Relaxed structures from a DFT study of the Au vacancy on Al-terminated P21/m AuAl(001)

They can include metastable forms and reference structures, such as a clean host or a free molecule. Learned potentials proposed many of the starting structures, and made any amorphous part.

A slab (Al84Au71), relaxed in r2SCAN with the first 60 atoms held:
155
Lattice="10.2602 -12.6613 0 10.2602 12.6613 0 0 0 25" pbc="T T F"
Al 7.695 -9.483 6.5
Al 11.115 -9.483 6.5
Al 4.275 -3.153 6.5
Al 7.695 -3.153 6.5
Al 11.115 -3.153 6.5
Al 14.535 -3.153 6.5
Al 17.955 -3.153 6.5
Al 4.275 3.178 6.5
Al 7.695 3.178 6.5
Al 11.115 3.178 6.5
Al 14.535 3.178 6.5
Al 11.115 9.508 6.5
Al 5.985 -6.123 7.404
Al 9.405 -6.123 7.404
Al 12.825 -6.123 7.404
Al 2.565 0.207 7.404
Al 5.985 0.207 7.404
Al 9.405 0.207 7.404
Al 12.825 0.207 7.404
Al 16.245 0.207 7.404
Al 19.665 0.207 7.404
Al 5.985 6.538 7.404
Al 9.405 6.538 7.404
Al 12.825 6.538 7.404
Au 9.405 -8.54 8.419
Au 12.825 -8.54 8.419
Au 2.565 -2.21 8.419
Au 5.985 -2.21 8.419
Au 9.405 -2.21 8.419
Au 12.825 -2.21 8.419
Au 16.245 -2.21 8.419
Au 5.985 4.121 8.419
Au 9.405 4.121 8.419
Au 12.825 4.121 8.419
Au 16.245 4.121 8.419
Au 9.405 10.452 8.419
Au 11.115 -10.944 8.666
Au 4.275 -4.614 8.666
Au 7.695 -4.614 8.666
Au 11.115 -4.614 8.666
Au 14.535 -4.614 8.666
Au 4.275 1.717 8.666
Au 7.695 1.717 8.666
Au 11.115 1.717 8.666
Au 14.535 1.717 8.666
Au 17.955 1.717 8.666
Au 7.695 8.048 8.666
Au 11.115 8.048 8.666
Al 7.695 -7.03 9.682
Al 11.115 -7.03 9.682
Al 14.535 -7.03 9.682
Al 0.855 -0.7 9.682
Al 4.275 -0.7 9.682
Al 7.695 -0.7 9.682
Al 11.115 -0.7 9.682
Al 14.535 -0.7 9.682
Al 17.955 -0.7 9.682
Al 7.695 5.631 9.682
Al 11.115 5.631 9.682
Al 14.535 5.631 9.682
Al 9.391 -10.077 10.569
Al 6.01 -3.784 10.591
Al 16.239 -3.761 10.591
Al 9.38 -3.703 10.607
Al 12.835 -3.73 10.588
Al 6.011 2.627 10.581
Al 9.413 2.6 10.591
Al 12.795 2.569 10.591
Al 16.266 2.641 10.605
Al 2.563 2.686 10.59
Al 12.84 8.908 10.587
Al 9.402 8.979 10.605
Au 5.982 -1.398 11.631
Au 4.265 1.037 11.638
Au 9.373 -7.7 11.675
Au 11.108 -5.316 11.678
Au 14.511 -5.331 11.736
Au 2.576 -1.405 11.66
Au 12.847 -1.363 11.69
Au 16.269 -1.388 11.657
Au 0.893 0.995 11.703
Au 7.697 1.022 11.711
Au 11.086 0.991 11.736
Au 14.556 1.029 11.685
Au 17.959 1.025 11.721
Au 12.806 4.929 11.659
Au 5.997 4.971 11.696
Au 9.407 4.951 11.701
Au 14.543 7.318 11.727
Au 7.714 7.357 11.718
Au 11.099 7.364 11.691
Au 7.729 -5.325 11.765
Au 9.359 -1.376 11.791
Au 16.266 4.955 11.761
Au 9.427 11.296 11.766
Au 12.85 -7.717 11.991
Al 11.038 -9.335 12.727
Al 14.568 -2.953 12.84
Al 11.127 -2.895 12.821
Al 7.728 -9.269 12.944
Al 4.284 -2.982 12.854
Al 7.632 -2.973 12.89
Al 17.96 -2.943 12.897
Al 4.359 3.351 12.882
Al 7.7 3.385 12.891
Al 11.098 3.357 12.872
Al 14.508 3.38 12.877
Al 11.162 9.721 12.935
Al 5.858 0.416 13.64
Al 2.74 0.245 13.695
Al 16.236 0.348 13.685
Al 12.877 0.377 13.723
Al 12.746 6.63 13.676
Al 5.997 6.72 13.741
Al 9.451 6.726 13.728
Al 5.993 -5.964 13.803
Al 9.182 0.38 13.842
Al 19.657 0.419 13.776
Al 9.739 -6.155 13.86
Al 12.614 -5.824 13.871
Au 11.3 -10.911 14.844
Au 9.732 -8.55 14.837
Au 5.938 -2.278 14.793
Au 16.22 -2.169 14.837
Au 12.932 -2.106 14.817
Au 12.747 4.104 14.847
Au 7.912 -4.686 14.854
Au 4.178 -4.61 14.928
Au 14.507 -4.522 14.919
Au 10.927 -4.175 14.931
Au 2.719 -2.151 14.909
Au 11.064 1.71 14.884
Au 9.41 4.15 14.851
Au 16.203 4.16 14.863
Au 5.959 4.263 14.851
Au 9.414 10.521 14.874
Al 12.554 -8.598 14.95
Au 9.055 -2.033 14.988
Au 14.562 1.809 14.97
Au 17.883 1.801 14.994
Au 4.137 1.949 15.005
Au 7.493 1.873 15.006
Au 7.722 8.138 14.964
Au 11.166 8.149 14.999
Al 7.845 -7.118 15.657
Al 14.409 -6.911 15.721
Al 11.054 -0.723 15.673
Al 0.939 -0.618 15.758
Al 17.923 -0.604 15.827
Al 14.432 5.688 15.804
Al 7.751 5.755 15.824
Al 4.42 -0.493 15.896
Al 7.303 -0.464 15.947
Al 14.608 -0.538 15.882
Al 11.103 5.747 15.855

A slab (Al84Au71), relaxed in r2SCAN with the first 60 atoms held:
155
Lattice="10.2602 -12.6613 0 10.2602 12.6613 0 0 0 25" pbc="T T F"
Al 7.695 -9.483 6.5
Al 11.115 -9.483 6.5
Al 4.275 -3.153 6.5
Al 7.695 -3.153 6.5
Al 11.115 -3.153 6.5
Al 14.535 -3.153 6.5
Al 17.955 -3.153 6.5
Al 4.275 3.178 6.5
Al 7.695 3.178 6.5
Al 11.115 3.178 6.5
Al 14.535 3.178 6.5
Al 11.115 9.508 6.5
Al 5.985 -6.123 7.404
Al 9.405 -6.123 7.404
Al 12.825 -6.123 7.404
Al 2.565 0.207 7.404
Al 5.985 0.207 7.404
Al 9.405 0.207 7.404
Al 12.825 0.207 7.404
Al 16.245 0.207 7.404
Al 19.665 0.207 7.404
Al 5.985 6.538 7.404
Al 9.405 6.538 7.404
Al 12.825 6.538 7.404
Au 9.405 -8.54 8.419
Au 12.825 -8.54 8.419
Au 2.565 -2.21 8.419
Au 5.985 -2.21 8.419
Au 9.405 -2.21 8.419
Au 12.825 -2.21 8.419
Au 16.245 -2.21 8.419
Au 5.985 4.121 8.419
Au 9.405 4.121 8.419
Au 12.825 4.121 8.419
Au 16.245 4.121 8.419
Au 9.405 10.452 8.419
Au 11.115 -10.944 8.666
Au 4.275 -4.614 8.666
Au 7.695 -4.614 8.666
Au 11.115 -4.614 8.666
Au 14.535 -4.614 8.666
Au 4.275 1.717 8.666
Au 7.695 1.717 8.666
Au 11.115 1.717 8.666
Au 14.535 1.717 8.666
Au 17.955 1.717 8.666
Au 7.695 8.048 8.666
Au 11.115 8.048 8.666
Al 7.695 -7.03 9.682
Al 11.115 -7.03 9.682
Al 14.535 -7.03 9.682
Al 0.855 -0.7 9.682
Al 4.275 -0.7 9.682
Al 7.695 -0.7 9.682
Al 11.115 -0.7 9.682
Al 14.535 -0.7 9.682
Al 17.955 -0.7 9.682
Al 7.695 5.631 9.682
Al 11.115 5.631 9.682
Al 14.535 5.631 9.682
Al 9.441 -10.068 10.614
Al 5.995 -3.804 10.579
Al 9.45 -3.771 10.579
Al 12.809 -3.744 10.597
Al 16.236 -3.747 10.595
Al 2.56 2.612 10.594
Al 5.965 2.584 10.599
Al 12.831 2.572 10.601
Al 16.233 2.611 10.578
Al 9.413 2.656 10.586
Al 9.417 8.869 10.581
Al 12.815 8.986 10.609
Au 5.984 -1.431 11.592
Au 9.417 11.239 11.599
Au 9.462 -7.726 11.728
Au 12.807 -7.716 11.731
Au 7.741 -5.358 11.705
Au 14.516 -5.319 11.708
Au 9.382 -1.375 11.66
Au 12.797 -1.391 11.688
Au 16.264 -1.389 11.698
Au 0.891 1.004 11.743
Au 4.253 0.99 11.727
Au 7.731 1.035 11.67
Au 11.069 1.018 11.702
Au 14.566 0.999 11.715
Au 17.936 1.016 11.682
Au 5.955 4.928 11.69
Au 12.838 4.922 11.689
Au 16.239 4.941 11.694
Au 7.684 7.322 11.713
Au 11.151 7.338 11.727
Au 14.495 7.349 11.7
Au 11.177 -5.309 11.836
Au 2.577 -1.382 11.808
Au 9.402 4.957 11.752
Al 7.7 -3.004 12.809
Al 14.54 -2.936 12.843
Al 7.702 -9.302 12.86
Al 11.158 -9.309 12.942
Al 4.325 -2.957 12.924
Al 17.972 -2.982 12.851
Al 10.995 -2.916 12.896
Al 4.237 3.333 12.853
Al 7.663 3.382 12.919
Al 11.13 3.37 12.884
Al 14.549 3.357 12.904
Al 11.092 9.702 12.907
Al 6.14 0.191 13.607
Al 19.586 0.192 13.624
Al 5.982 -5.978 13.675
Al 12.778 0.35 13.661
Al 5.906 6.622 13.7
Al 12.871 6.646 13.737
Al 9.417 6.727 13.747
Al 9.553 -6.016 13.797
Al 16.272 0.324 13.759
Al 9.301 0.44 13.758
Al 2.581 0.399 13.874
Al 12.072 -4.916 14.402
Au 6.151 -2.274 14.843
Au 12.67 -2.305 14.767
Au 16.271 -2.184 14.842
Au 9.248 -2.079 14.796
Au 5.81 4.206 14.837
Au 12.923 -8.999 14.94
Au 9.344 -8.55 14.853
Au 7.781 -4.607 14.873
Au 14.533 -4.522 14.872
Au 2.575 -2.182 14.9
Au 4.547 1.613 14.926
Au 14.498 1.712 14.932
Au 18.024 1.728 14.945
Au 11.121 1.771 14.947
Au 9.446 4.129 14.862
Au 12.845 4.146 14.863
Au 16.28 4.089 14.851
Au 7.59 8.047 14.918
Au 9.33 10.365 14.853
Au 10.899 -11.008 14.955
Au 4.31 -4.565 14.97
Au 7.57 1.857 15.029
Au 11.183 8.095 14.966
Al 11.319 -7.209 15.542
Al 14.156 -6.902 15.529
Al 14.429 -0.725 15.713
Al 11.062 -0.63 15.748
Al 7.659 5.639 15.726
Al 7.669 -6.928 15.812
Al 0.749 -0.717 15.813
Al 4.431 -0.744 15.783
Al 11.138 5.715 15.832
Al 14.597 5.693 15.817
Al 17.987 -0.628 15.875
Al 7.605 -0.502 15.977

A slab (Al84Au71), relaxed in r2SCAN with the first 60 atoms held:
155
Lattice="10.2602 -12.6613 0 10.2602 12.6613 0 0 0 25" pbc="T T F"
Al 7.695 -9.483 6.5
Al 11.115 -9.483 6.5
Al 4.275 -3.153 6.5
Al 7.695 -3.153 6.5
Al 11.115 -3.153 6.5
Al 14.535 -3.153 6.5
Al 17.955 -3.153 6.5
Al 4.275 3.178 6.5
Al 7.695 3.178 6.5
Al 11.115 3.178 6.5
Al 14.535 3.178 6.5
Al 11.115 9.508 6.5
Al 5.985 -6.123 7.404
Al 9.405 -6.123 7.404
Al 12.825 -6.123 7.404
Al 2.565 0.207 7.404
Al 5.985 0.207 7.404
Al 9.405 0.207 7.404
Al 12.825 0.207 7.404
Al 16.245 0.207 7.404
Al 19.665 0.207 7.404
Al 5.985 6.538 7.404
Al 9.405 6.538 7.404
Al 12.825 6.538 7.404
Au 9.405 -8.54 8.419
Au 12.825 -8.54 8.419
Au 2.565 -2.21 8.419
Au 5.985 -2.21 8.419
Au 9.405 -2.21 8.419
Au 12.825 -2.21 8.419
Au 16.245 -2.21 8.419
Au 5.985 4.121 8.419
Au 9.405 4.121 8.419
Au 12.825 4.121 8.419
Au 16.245 4.121 8.419
Au 9.405 10.452 8.419
Au 11.115 -10.944 8.666
Au 4.275 -4.614 8.666
Au 7.695 -4.614 8.666
Au 11.115 -4.614 8.666
Au 14.535 -4.614 8.666
Au 4.275 1.717 8.666
Au 7.695 1.717 8.666
Au 11.115 1.717 8.666
Au 14.535 1.717 8.666
Au 17.955 1.717 8.666
Au 7.695 8.048 8.666
Au 11.115 8.048 8.666
Al 7.695 -7.03 9.682
Al 11.115 -7.03 9.682
Al 14.535 -7.03 9.682
Al 0.855 -0.7 9.682
Al 4.275 -0.7 9.682
Al 7.695 -0.7 9.682
Al 11.115 -0.7 9.682
Al 14.535 -0.7 9.682
Al 17.955 -0.7 9.682
Al 7.695 5.631 9.682
Al 11.115 5.631 9.682
Al 14.535 5.631 9.682
Al 9.42 -10.156 10.598
Al 5.994 -3.8 10.576
Al 12.823 -3.801 10.584
Al 9.368 -3.662 10.588
Al 16.279 -3.669 10.574
Al 5.994 2.532 10.613
Al 12.791 2.509 10.601
Al 16.265 2.587 10.583
Al 2.534 2.65 10.591
Al 9.424 2.735 10.626
Al 9.427 8.916 10.606
Al 12.835 8.99 10.585
Au 9.371 -7.747 11.619
Au 5.992 -1.419 11.57
Au 12.798 -1.438 11.589
Au 5.983 4.887 11.63
Au 12.789 4.88 11.615
Au 7.73 -5.328 11.723
Au 11.027 -5.322 11.666
Au 14.631 -5.301 11.665
Au 4.198 1.016 11.704
Au 7.785 1.032 11.721
Au 11.016 1.006 11.745
Au 14.575 0.979 11.697
Au 17.934 0.995 11.726
Au 16.232 4.934 11.69
Au 7.657 7.329 11.703
Au 14.498 7.327 11.696
Au 11.2 7.353 11.707
Au 9.449 11.276 11.696
Au 2.547 -1.367 11.774
Au 9.378 -1.383 11.815
Au 16.29 -1.379 11.78
Au 12.918 -7.631 11.888
Au 0.848 1.022 11.888
Au 9.46 5.01 11.965
Al 11.154 -9.214 12.741
Al 18.004 -2.985 12.85
Al 14.499 3.329 12.849
Al 7.677 -9.285 12.857
Al 4.304 -2.988 12.851
Al 7.647 -2.977 12.909
Al 11.082 -2.972 12.9
Al 14.557 -2.957 12.877
Al 4.251 3.324 12.934
Al 7.715 3.371 12.917
Al 11.155 9.695 12.921
Al 11.143 3.326 12.968
Al 12.797 -5.376 13.607
Al 5.951 0.21 13.562
Al 12.847 0.172 13.578
Al 9.423 -6.108 13.706
Al 5.962 -5.999 13.691
Al 5.948 6.492 13.696
Al 12.923 6.471 13.69
Al 9.452 7.293 13.698
Al 16.29 0.389 13.816
Al 2.6 0.425 13.883
Al 9.35 0.417 13.929
Al 10.463 -11.098 14.593
Au 9.556 -8.55 14.758
Au 12.841 -2.398 14.805
Au 5.947 -2.326 14.821
Au 18.185 1.758 14.814
Au 16.166 3.992 14.84
Au 5.96 4.148 14.798
Au 9.401 9.981 14.82
Au 7.734 -4.669 14.932
Au 2.77 -2.153 14.897
Au 9.305 -2.131 14.927
Au 16.376 -2.11 14.856
Au 14.418 1.672 14.915
Au 12.869 4.101 14.88
Au 12.481 -9.229 14.982
Au 4.248 -4.64 14.969
Au 14.749 -4.578 14.999
Au 11.346 1.619 14.983
Au 4.459 1.733 15.02
Au 7.425 1.715 14.985
Au 9.437 3.712 15.027
Au 10.857 -4.531 15.057
Au 7.409 8.004 15.065
Au 11.502 8.039 15.059
Al 14.12 -7.201 15.348
Al 18.375 -0.635 15.431
Al 0.731 -0.886 15.463
Al 11.389 -6.977 15.585
Al 7.93 5.593 15.572
Al 10.955 5.607 15.584
Al 7.672 -7.121 15.699
Al 11.211 -0.762 15.805
Al 14.482 -0.724 15.754
Al 4.483 -0.591 15.948
Al 7.494 -0.642 15.872
Al 14.597 5.667 15.888

A slab (Al84Au71), relaxed in r2SCAN with the first 60 atoms held:
155
Lattice="10.2602 -12.6613 0 10.2602 12.6613 0 0 0 25" pbc="T T F"
Al 7.695 -9.483 6.5
Al 11.115 -9.483 6.5
Al 4.275 -3.153 6.5
Al 7.695 -3.153 6.5
Al 11.115 -3.153 6.5
Al 14.535 -3.153 6.5
Al 17.955 -3.153 6.5
Al 4.275 3.178 6.5
Al 7.695 3.178 6.5
Al 11.115 3.178 6.5
Al 14.535 3.178 6.5
Al 11.115 9.508 6.5
Al 5.985 -6.123 7.404
Al 9.405 -6.123 7.404
Al 12.825 -6.123 7.404
Al 2.565 0.207 7.404
Al 5.985 0.207 7.404
Al 9.405 0.207 7.404
Al 12.825 0.207 7.404
Al 16.245 0.207 7.404
Al 19.665 0.207 7.404
Al 5.985 6.538 7.404
Al 9.405 6.538 7.404
Al 12.825 6.538 7.404
Au 9.405 -8.54 8.419
Au 12.825 -8.54 8.419
Au 2.565 -2.21 8.419
Au 5.985 -2.21 8.419
Au 9.405 -2.21 8.419
Au 12.825 -2.21 8.419
Au 16.245 -2.21 8.419
Au 5.985 4.121 8.419
Au 9.405 4.121 8.419
Au 12.825 4.121 8.419
Au 16.245 4.121 8.419
Au 9.405 10.452 8.419
Au 11.115 -10.944 8.666
Au 4.275 -4.614 8.666
Au 7.695 -4.614 8.666
Au 11.115 -4.614 8.666
Au 14.535 -4.614 8.666
Au 4.275 1.717 8.666
Au 7.695 1.717 8.666
Au 11.115 1.717 8.666
Au 14.535 1.717 8.666
Au 17.955 1.717 8.666
Au 7.695 8.048 8.666
Au 11.115 8.048 8.666
Al 7.695 -7.03 9.682
Al 11.115 -7.03 9.682
Al 14.535 -7.03 9.682
Al 0.855 -0.7 9.682
Al 4.275 -0.7 9.682
Al 7.695 -0.7 9.682
Al 11.115 -0.7 9.682
Al 14.535 -0.7 9.682
Al 17.955 -0.7 9.682
Al 7.695 5.631 9.682
Al 11.115 5.631 9.682
Al 14.535 5.631 9.682
Al 9.428 -10.074 10.606
Al 9.419 -3.824 10.598
Al 16.253 -3.798 10.613
Al 6.004 -3.743 10.583
Al 12.796 -3.678 10.591
Al 5.994 2.532 10.576
Al 12.823 2.533 10.584
Al 2.576 2.662 10.585
Al 9.368 2.668 10.588
Al 16.279 2.663 10.574
Al 12.791 8.841 10.6
Al 9.425 9.065 10.626
Au 2.528 -1.449 11.615
Au 9.372 -1.414 11.618
Au 16.242 -1.442 11.63
Au 5.992 4.913 11.57
Au 12.798 4.895 11.592
Au 9.45 -7.714 11.697
Au 7.674 -5.334 11.725
Au 14.457 -5.314 11.704
Au 5.97 -1.395 11.689
Au 0.94 1.025 11.706
Au 4.239 0.998 11.696
Au 7.728 1.004 11.723
Au 11.03 1.01 11.666
Au 14.63 1.031 11.665
Au 17.918 1 11.702
Au 11.017 7.338 11.745
Au 14.575 7.311 11.696
Au 7.785 7.364 11.72
Au 12.807 -7.695 11.776
Au 9.378 4.948 11.812
Au 16.29 4.953 11.779
Au 11.108 -5.307 11.884
Au 12.919 -1.299 11.893
Au 9.46 11.342 11.962
Al 11.154 -2.882 12.74
Al 7.745 -9.314 12.849
Al 4.239 -3 12.848
Al 11.155 -9.296 12.922
Al 7.677 -2.951 12.856
Al 14.513 -3.006 12.935
Al 17.975 -2.957 12.915
Al 4.303 3.345 12.85
Al 7.648 3.355 12.908
Al 11.081 3.359 12.9
Al 14.558 3.376 12.877
Al 11.143 9.659 12.967
Al 12.797 0.957 13.609
Al 5.952 6.541 13.562
Al 12.847 6.507 13.581
Al 2.661 0.144 13.689
Al 9.424 0.224 13.704
Al 16.209 0.164 13.695
Al 5.961 0.329 13.694
Al 19.713 0.96 13.698
Al 6.031 -5.941 13.816
Al 12.859 -5.897 13.885
Al 9.349 6.745 13.926
Al 10.457 -4.769 14.588
Au 9.399 -9.006 14.82
Au 7.921 -4.567 14.813
Au 5.904 -2.331 14.839
Au 9.557 -2.217 14.758
Au 16.222 -2.179 14.799
Au 12.84 3.935 14.804
Au 5.948 4.007 14.819
Au 13.03 -8.479 14.897
Au 4.16 -4.656 14.915
Au 2.609 -2.228 14.88
Au 7.735 1.663 14.93
Au 9.303 4.2 14.927
Au 16.381 4.225 14.856
Au 14.724 -4.595 15.023
Au 12.482 -2.9 14.979
Au 4.248 1.694 14.966
Au 14.751 1.757 14.997
Au 7.428 8.048 14.982
Au 11.341 7.953 14.981
Au 9.437 10.052 15.022
Au 11.5 -10.95 15.058
Au 17.671 1.676 15.063
Au 10.856 1.8 15.058
Al 14.119 -0.869 15.344
Al 8.119 -6.958 15.433
Al 10.992 -7.214 15.464
Al 0.699 -0.72 15.588
Al 18.188 -0.733 15.578
Al 11.391 -0.646 15.584
Al 7.675 -0.789 15.699
Al 11.209 5.571 15.805
Al 14.483 5.607 15.752
Al 14.745 -6.92 15.949
Al 4.332 -0.659 15.89
Al 7.494 5.692 15.874
